Relaxed point defects in Zr3Al3C5 (R3m)

Each is one defect in a periodic cell, named by the atoms that it adds and removes. Nearby atoms may have rearranged, and its site needn't be the most stable one. Unless it was free, the lattice is the bulk crystal's, which may come from another functional.

One interstitial He atom (Al9C15HeZr9), relaxed in r2SCAN with the lattice free:
34
Lattice="-5.0327 -2.9054 0 0 -5.8109 0 0 -1.9371 13.94" pbc="T T T"
Al -5.03 -8.716 2.029
Al -3.351 -5.812 2.029
Al -1.672 -2.905 2.029
C -5.029 -6.78 2.806
C -1.674 -6.78 2.806
C -3.351 -3.874 2.803
Zr -3.351 -7.748 4.311
Zr -5.029 -4.842 4.311
Zr -1.673 -4.842 4.311
C -5.029 -8.717 5.591
C -3.351 -5.811 5.592
C -1.673 -2.906 5.591
Zr -5.028 -6.78 6.964
Zr -1.674 -6.78 6.964
Zr -3.351 -3.875 6.963
C -3.351 -7.748 8.363
C -5.029 -4.843 8.363
C -1.674 -4.843 8.363
Zr -5.029 -8.717 9.588
Zr -3.351 -5.812 9.596
Zr -1.674 -2.906 9.588
C -5.023 -6.777 11.231
C -1.679 -6.777 11.231
C -3.351 -3.881 11.23
Al -3.351 -7.789 11.847
Al -1.638 -4.823 11.847
Al -0.031 -1.917 11.847
He -3.351 -5.811 12.639
Al -1.658 -6.789 13.753
Al -3.351 -3.856 13.754
Al -0.012 -3.883 13.753
C -3.351 -7.749 13.922
C -5.03 -4.842 13.922
C -1.673 -4.842 13.922
